Ca4Co4BCSi2 (C2/m)

This crystal was built from Ca2Co2CSi (Immm; itself a constructed crystal) by replacing 50% of the C by B in an ordered pattern.

Method
We optimised the atoms and lattice with plane-wave r2SCAN, keeping the symmetry. For comparison we relaxed it with the hybrid HSE06 and PBEsol.

Computing times, on virtual CPUs of a shared AMD EPYC server
Method | k-points | One run
r2SCAN | 6×6×5 | 1.7 min on 1 CPU
PBEsol | 6×6×5 | 62 s on 1 CPU
r2SCAN+rVV10 | 6×6×5 | 73 s on 1 CPU
HSE06 | 6×6×5 | 88 s on 6 CPUs
HISS | 6×6×5 | 97 s on 6 CPUs
One run is the wall time to compute the 12-atom cell from scratch, at fixed geometry with those k-points, plus any analysis of its bands, orbitals and charges, which differs between methods.

The properties listed below are for a state with no moment on Co. The formation energy's elemental references include diamond-cubic C. HSE06 tends to make a metal's bands too wide and its moments too large, so a GGA is often nearer to measurement. The density of states is a broadened average over interpolated bands, and can be 20% or more from the value at the Fermi level itself.

Structure
The crystal is monoclinic (C2/m). Its primitive cell in fractional coordinates:
a, b, c = 5.726, 5.726, 7.126 Å; α, β, γ = 104.93°, 75.07°, 77.03°
B 0.25 0.75 0.25
C 0.75 0.25 0.75
Si 0.75 0.25 0.25
Si 0.25 0.75 0.75
Ca 0.3149 0.2991 0.9982
Ca 0.7991 0.8149 0.5018
Ca 0.7009 0.6851 0.9982
Ca 0.1851 0.2009 0.5018
Co 0.0978 0.9022 0.0976
Co 0.6045 0.3955 0.6059
Co 0.4022 0.5978 0.4024
Co 0.8955 0.1045 0.8941

Properties
Property | Method and value
Formation energy (eV/atom) | r2SCAN gives −0.280, HSE06 gives −0.067, PBEsol gives −0.323
Volume per atom (Å³) | r2SCAN gives 17.28, HSE06 gives 17.17, PBEsol gives 16.96
Bulk modulus (GPa) | PBEsol gives 94
Density of states within 0.4 eV of E_F (states/eV per atom) | r2SCAN gives 0.45, HSE06 gives 0.32, PBEsol gives 0.48
Shear modulus (GPa) | PBEsol gives 37
Debye temperature from elasticity (K) | PBEsol gives 404

It has no band gap in r2SCAN. It has none in HSE06 or HISS either.

Stability
At 0 K, r2SCAN finds no imaginary vibration at the zone centre, though HSE06 finds it unstable, with imaginary vibration at the zone centre (down to 37i cm⁻¹).